Relaxed structures from a DFT study of these cases:
- cleavage on the (100) plane of WSi2 (I4/mmm); C11b structure
- the (100) surface of WSi2 (I4/mmm); C11b structure

They can include metastable forms, forms that only their symmetry keeps from distorting, and reference structures, such as a clean host or a free molecule. Many lattices were held, and may come from another functional. Learned potentials proposed many of the starting structures, and made any amorphous part.

A slab (20 Si and 10 W atoms), relaxed in r2SCAN with the first 6 atoms held:
30
Lattice="3.2106 0 0 0 7.8003 0 0 0 26.9" pbc="T T F"
Si 1.605 1.288 12.671
W 1.605 3.9 12.671
Si 1.605 6.512 12.671
W 0 0 14.277
Si 0 2.612 14.277
Si 0 5.188 14.277
Si 1.605 1.341 6.294
Si 1.605 6.459 6.294
W 1.605 3.9 6.391
Si 0 2.595 7.816
Si 0 5.206 7.816
W 0 0 7.888
Si 1.605 1.304 9.455
W 1.605 3.9 9.486
Si 1.605 6.496 9.455
W 0 0 11.07
Si 0 2.607 11.067
Si 0 5.193 11.067
Si 1.605 1.293 15.881
W 1.605 3.9 15.878
Si 1.605 6.507 15.881
W 0 0 17.461
Si 0 2.596 17.492
Si 0 5.204 17.492
Si 1.605 1.305 19.132
W 1.605 3.9 19.06
Si 1.605 6.495 19.132
W 0 0 20.556
Si 0 2.559 20.654
Si 0 5.241 20.654

A slab (20 Si and 10 W atoms), relaxed in r2SCAN with the first 9 atoms held:
30
Lattice="3.2106 0 0 0 7.8003 0 0 0 28.6" pbc="T T F"
Si 1.605 1.288 12.671
W 1.605 3.9 12.671
Si 1.605 6.512 12.671
W 0 0 14.277
Si 0 2.612 14.277
Si 0 5.188 14.277
Si 1.605 1.288 15.882
W 1.605 3.9 15.882
Si 1.605 6.512 15.882
Si 1.605 1.333 6.412
W 1.605 3.79 6.415
Si 0 2.594 7.848
W 0 0.015 7.94
Si 0 5.199 7.852
Si 1.605 6.488 9.416
Si 1.605 1.293 9.463
W 1.605 3.911 9.504
W 0 0.003 11.074
Si 0 2.605 11.077
Si 0 5.201 11.063
Si 0 2.595 17.481
Si 0 5.206 17.485
W 0 7.798 17.48
W 1.605 3.894 19.025
Si 1.605 1.314 19.109
Si 1.605 6.494 19.156
W 0 0.044 20.64
Si 0 2.628 20.615
Si 0 5.057 20.784
Si 1.605 6.525 22.035

A slab (20 Si and 10 W atoms), relaxed in r2SCAN with the first 9 atoms held:
30
Lattice="3.2106 0 0 0 7.8003 0 0 0 28.6" pbc="T T F"
Si 1.605 1.288 12.671
W 1.605 3.9 12.671
Si 1.605 6.512 12.671
W 0 0 14.277
Si 0 2.612 14.277
Si 0 5.188 14.277
Si 1.605 1.288 15.882
W 1.605 3.9 15.882
Si 1.605 6.512 15.882
W 1.605 3.9 6.584
Si 0 2.479 7.788
Si 0 5.321 7.788
W 0 0 8.082
W 1.605 3.9 9.425
Si 1.605 1.296 9.476
Si 1.605 6.504 9.476
W 0 0 11.102
Si 0 2.611 11.061
Si 0 5.189 11.061
W 0 0 17.449
Si 0 2.609 17.488
Si 0 5.192 17.488
Si 1.605 1.299 19.085
W 1.605 3.9 19.119
Si 1.605 6.501 19.085
W 0 0 20.562
Si 0 2.527 20.659
Si 0 5.273 20.659
Si 1.605 1.169 22.448
Si 1.605 6.631 22.448

A slab (20 Si and 10 W atoms), relaxed in r2SCAN with the first 9 atoms held:
30
Lattice="3.2106 0 0 0 7.8003 0 0 0 28.6" pbc="T T F"
Si 1.605 1.288 12.671
W 1.605 3.9 12.671
Si 1.605 6.512 12.671
W 0 0 14.277
Si 0 2.612 14.277
Si 0 5.188 14.277
Si 1.605 1.288 15.882
W 1.605 3.9 15.882
Si 1.605 6.512 15.882
Si 1.605 6.578 6.404
W 0 5.084 7.553
Si 0 2.588 7.874
W 0 0.008 7.965
Si 1.605 6.436 9.338
Si 1.605 1.334 9.452
W 1.605 3.9 9.503
W 0 0.001 11.069
Si 0 2.603 11.075
Si 0 5.211 11.074
W 0 0 17.47
Si 0 2.615 17.462
Si 0 5.204 17.494
Si 1.605 1.275 19.074
W 1.605 3.917 19.101
Si 1.605 6.504 19.13
W 0 0.043 20.629
Si 0 2.553 20.599
Si 0 5.247 20.746
Si 1.605 3.727 22.052
Si 1.605 1.173 22.227

A slab (20 Si and 10 W atoms), relaxed in r2SCAN with the first 6 atoms held:
30
Lattice="3.2106 0 0 0 7.8003 0 0 0 26.9" pbc="T T F"
Si 1.605 1.288 12.671
W 1.605 3.9 12.671
Si 1.605 6.512 12.671
W 0 0 14.277
Si 0 2.612 14.277
Si 0 5.188 14.277
Si 0 5.921 5.912
Si 1.605 1.398 6.372
W 1.605 3.928 6.394
W 0 0.013 7.836
Si 0 2.602 7.804
Si 0 5.181 8.033
Si 1.605 1.297 9.417
Si 1.605 6.541 9.425
W 1.605 3.902 9.504
W 0 0.006 11.06
Si 0 2.592 11.082
Si 0 5.204 11.077
Si 1.605 1.308 15.866
W 1.605 3.894 15.888
Si 1.605 6.496 15.871
W 0 7.799 17.444
Si 0 2.603 17.531
Si 0 5.159 17.523
Si 1.605 6.519 18.915
Si 1.605 1.298 19.144
W 1.605 3.888 19.112
Si 0 2.503 20.576
W 0 7.773 20.554
Si 1.605 5.779 21.036

A slab (40 Si and 20 W atoms), relaxed in r2SCAN with the first 12 atoms held:
60
Lattice="3.2106 0 0 0 15.6006 0 0 0 26.9" pbc="T T F"
Si 1.605 1.288 12.671
W 1.605 3.9 12.671
Si 1.605 6.512 12.671
Si 1.605 9.088 12.671
W 1.605 11.7 12.671
Si 1.605 14.313 12.671
W 0 0 14.277
Si 0 2.612 14.277
Si 0 5.188 14.277
W 0 7.8 14.277
Si 0 10.412 14.277
Si 0 12.988 14.277
Si 0 5.919 5.912
Si 0 13.719 5.912
Si 1.605 1.395 6.375
W 1.605 3.924 6.394
Si 1.605 9.195 6.375
W 1.605 11.725 6.394
W 0 0.01 7.837
Si 0 2.599 7.805
W 0 7.81 7.837
Si 0 10.4 7.805
Si 0 5.178 8.033
Si 0 12.978 8.033
Si 1.605 1.295 9.418
Si 1.605 6.539 9.425
Si 1.605 9.095 9.418
Si 1.605 14.339 9.425
W 1.605 3.899 9.505
W 1.605 11.7 9.505
W 0 0.005 11.06
Si 0 2.591 11.082
Si 0 5.203 11.077
W 0 7.805 11.06
Si 0 10.391 11.082
Si 0 13.004 11.077
Si 1.605 1.309 15.866
W 1.605 3.895 15.888
Si 1.605 6.497 15.871
Si 1.605 9.109 15.866
W 1.605 11.695 15.888
Si 1.605 14.297 15.871
W 0 0.001 17.443
W 0 7.801 17.443
Si 0 2.605 17.53
Si 0 5.161 17.522
Si 0 10.405 17.53
Si 0 12.962 17.522
Si 1.605 6.523 18.915
Si 1.605 14.323 18.915
Si 1.605 1.301 19.143
W 1.605 3.89 19.111
Si 1.605 9.101 19.143
W 1.605 11.691 19.111
Si 0 2.505 20.573
W 0 7.776 20.554
Si 0 10.306 20.573
W 0 15.576 20.554
Si 1.605 5.782 21.036
Si 1.605 13.582 21.036

A slab (40 Si and 20 W atoms), relaxed in r2SCAN with the first 18 atoms held:
60
Lattice="3.2106 0 0 0 15.6006 0 0 0 28.6" pbc="T T F"
Si 1.605 1.288 12.671
W 1.605 3.9 12.671
Si 1.605 6.512 12.671
Si 1.605 9.088 12.671
W 1.605 11.7 12.671
Si 1.605 14.313 12.671
W 0 0 14.277
Si 0 2.612 14.277
Si 0 5.188 14.277
W 0 7.8 14.277
Si 0 10.412 14.277
Si 0 12.988 14.277
Si 1.605 1.288 15.882
W 1.605 3.9 15.882
Si 1.605 6.512 15.882
Si 1.605 9.088 15.882
W 1.605 11.7 15.882
Si 1.605 14.313 15.882
Si 1.605 1.323 6.397
W 1.605 3.9 6.406
Si 1.605 6.478 6.397
Si 0 2.607 7.842
Si 0 5.193 7.842
W 0 0.001 7.923
W 0 7.799 7.923
Si 0 10.372 7.888
Si 0 13.029 7.888
Si 1.605 9.108 9.409
Si 1.605 14.293 9.409
Si 1.605 1.296 9.451
W 1.605 3.9 9.511
Si 1.605 6.504 9.451
W 1.605 11.7 9.469
Si 0 2.601 11.07
Si 0 5.199 11.07
W 0 7.802 11.075
Si 0 10.399 11.055
Si 0 13.001 11.055
W 0 15.599 11.075
Si 0 2.601 17.483
Si 0 5.199 17.483
W 0 7.802 17.478
Si 0 10.399 17.499
Si 0 13.001 17.499
W 0 15.599 17.478
W 1.605 3.9 19.042
Si 1.605 1.296 19.103
Si 1.605 6.504 19.103
Si 1.605 9.108 19.144
W 1.605 11.7 19.084
Si 1.605 14.293 19.144
W 0 0.001 20.63
W 0 7.799 20.63
Si 0 2.607 20.711
Si 0 5.193 20.711
Si 0 10.372 20.666
Si 0 13.029 20.666
W 1.605 3.9 22.147
Si 1.605 1.323 22.156
Si 1.605 6.478 22.156

A slab (40 Si and 20 W atoms), relaxed in r2SCAN with the first 12 atoms held:
60
Lattice="6.4212 0 0 3.2106 7.8003 0 0 0 26.9" pbc="T T F"
Si 1.605 1.288 12.671
Si 4.816 1.288 12.671
W 1.605 3.9 12.671
W 4.816 3.9 12.671
Si 4.816 6.512 12.671
Si 8.026 6.512 12.671
W 0 0 14.277
W 3.21 0 14.277
Si 3.21 2.612 14.277
Si 6.421 2.612 14.277
Si 3.21 5.188 14.277
Si 6.421 5.188 14.277
Si 3.21 5.919 5.911
Si 6.421 5.919 5.911
Si 1.605 1.395 6.372
Si 4.816 1.395 6.372
W 4.816 3.924 6.398
W 8.026 3.924 6.398
W 3.21 0.01 7.841
W 6.421 0.01 7.841
Si 3.21 2.599 7.805
Si 6.421 2.599 7.805
Si 3.21 5.178 8.035
Si 6.421 5.178 8.035
Si 1.605 1.295 9.417
Si 4.816 1.295 9.417
Si 4.816 6.539 9.427
Si 8.026 6.539 9.427
W 1.605 3.9 9.508
W 4.816 3.9 9.508
W 3.21 0.006 11.064
W 6.421 0.006 11.064
Si 3.21 2.591 11.082
Si 6.421 2.591 11.082
Si 3.21 5.203 11.078
Si 6.421 5.203 11.078
Si 1.605 1.309 15.866
Si 4.816 1.309 15.866
W 1.605 3.894 15.884
W 4.816 3.894 15.884
Si 4.816 6.497 15.87
Si 8.026 6.497 15.87
W 0 0 17.44
W 3.21 0 17.44
Si 3.21 2.605 17.531
Si 6.421 2.605 17.531
Si 3.21 5.161 17.521
Si 6.421 5.161 17.521
Si 4.816 6.522 18.913
Si 8.026 6.522 18.913
Si 1.605 1.301 19.143
Si 4.816 1.301 19.143
W 1.605 3.89 19.107
W 4.816 3.89 19.107
W 3.21 7.776 20.55
W 6.421 7.776 20.55
Si 3.21 2.505 20.576
Si 6.421 2.505 20.576
Si 4.816 5.782 21.036
Si 8.026 5.782 21.036

A slab (40 Si and 20 W atoms), relaxed in r2SCAN with the first 18 atoms held:
60
Lattice="6.4212 0 0 3.2106 7.8003 0 0 0 28.6" pbc="T T F"
Si 1.605 1.288 12.671
Si 4.816 1.288 12.671
W 1.605 3.9 12.671
W 4.816 3.9 12.671
Si 4.816 6.512 12.671
Si 8.027 6.512 12.671
W 0 0 14.277
W 3.211 0 14.277
Si 3.211 2.612 14.277
Si 6.421 2.612 14.277
Si 3.211 5.188 14.277
Si 6.421 5.188 14.277
Si 1.605 1.288 15.882
Si 4.816 1.288 15.882
W 1.605 3.9 15.882
W 4.816 3.9 15.882
Si 4.816 6.512 15.882
Si 8.027 6.512 15.882
Si 4.12 4.337 5.787
Si 4.668 6.943 6.012
Si 1.667 1.398 6.225
W 1.679 3.931 6.398
Si 8.02 6.442 6.543
W 5.909 5.097 7.329
W 3.179 0.001 7.895
W 6.4 0.024 7.932
Si 3.171 2.57 7.933
Si 6.482 2.608 7.89
Si 3.236 5.193 7.911
Si 4.815 1.306 9.406
Si 4.857 6.511 9.441
Si 7.968 6.474 9.439
Si 1.598 1.302 9.491
W 1.628 3.904 9.492
W 4.821 3.884 9.498
Si 3.2 2.607 11.066
Si 6.426 2.604 11.063
Si 3.207 5.204 11.071
Si 6.43 5.192 11.061
W 3.215 7.793 11.067
W 6.418 7.794 11.075
W 3.212 0 17.462
W 6.421 0 17.462
Si 3.211 2.605 17.492
Si 6.422 2.605 17.492
Si 3.211 5.196 17.493
Si 6.421 5.195 17.493
Si 1.606 1.306 19.124
Si 4.817 1.262 19.125
W 4.817 3.884 19.118
W 8.027 3.917 19.118
Si 4.817 6.495 19.125
Si 8.027 6.54 19.125
W 0.022 0 20.588
W 3.19 0 20.587
Si 3.208 2.519 20.598
Si 6.425 2.518 20.598
Si 3.213 5.283 20.598
Si 6.421 5.283 20.598
Si 4.817 0.001 22.402
